Relaxed surfaces of Cs3Nb2TaO6F6 (Pc)

Miller indices refer to the conventional cell with roughly a = 11.8 Å, b = 6.7 Å, c = 7.7 Å, beta = 90.2°. A slab's termination, or an adsorbate's site, needn't be the most stable one. Unless it was free, the lattice is the bulk crystal's, which may come from another functional.

A (010) slab (12 Cs, 24 F, 8 Nb, 24 O and 4 Ta atoms), relaxed in r2SCAN:
72
Lattice="7.7371 0 0 -0.034 11.8255 0 0 0 28.977" pbc="T T F"
Cs 7.69 3.926 8.537
Cs 7.703 7.882 8.525
Cs -0.021 11.821 8.529
F 2.091 2.026 9.181
F 5.574 1.977 9.201
F 2.068 5.947 9.196
F 5.574 5.956 9.201
F 2.074 9.88 9.18
F 5.56 9.896 9.206
O 7.702 2.012 10.859
O 7.688 5.974 10.881
O 7.686 9.907 10.862
O 1.904 0.04 11.108
Nb 2.031 1.877 11.148
Ta 1.897 5.819 11.149
O 1.88 7.924 11.139
Nb 2.014 9.759 11.148
O 5.78 0.033 11.2
Nb 5.867 1.87 11.153
O 1.868 3.972 11.151
O 5.768 3.972 11.158
Ta 5.738 5.817 11.153
O 5.765 7.918 11.172
Nb 5.851 9.755 11.153
O 3.843 2.029 11.503
O 3.818 5.97 11.46
O 3.827 9.909 11.499
F 1.614 1.99 13.088
F 6.051 2.018 13.129
F 6.019 5.948 13.106
F 1.627 5.961 13.102
F 1.597 9.905 13.083
F 6.033 9.877 13.129
Cs 3.874 0.006 14.162
Cs 3.84 3.931 14.16
Cs 3.837 7.895 14.164
Cs 0.005 0.006 14.815
Cs 7.709 3.931 14.817
Cs 7.706 7.895 14.813
F 2.183 2.018 15.848
F 2.165 9.877 15.848
F 5.482 1.99 15.889
F 2.15 5.948 15.871
F 5.496 5.961 15.875
F 5.466 9.905 15.894
O 7.712 2.029 17.474
O 7.686 5.97 17.517
O 7.695 9.909 17.478
O 1.912 0.033 17.777
Nb 1.998 1.87 17.825
Nb 5.9 1.877 17.829
O 1.9 3.972 17.819
O 5.737 3.972 17.826
Ta 1.869 5.817 17.824
Ta 5.765 5.819 17.828
O 1.897 7.918 17.805
O 5.748 7.924 17.838
Nb 1.982 9.755 17.824
Nb 5.883 9.759 17.829
O 5.772 0.04 17.869
O 3.834 2.012 18.118
O 3.819 5.974 18.096
O 3.818 9.907 18.115
F 1.705 1.977 19.776
F 5.959 2.026 19.796
F 5.937 5.947 19.781
F 1.706 5.956 19.776
F 1.691 9.896 19.771
F 5.942 9.88 19.797
Cs 3.822 3.926 20.44
Cs 3.848 11.821 20.448
Cs 3.835 7.882 20.452
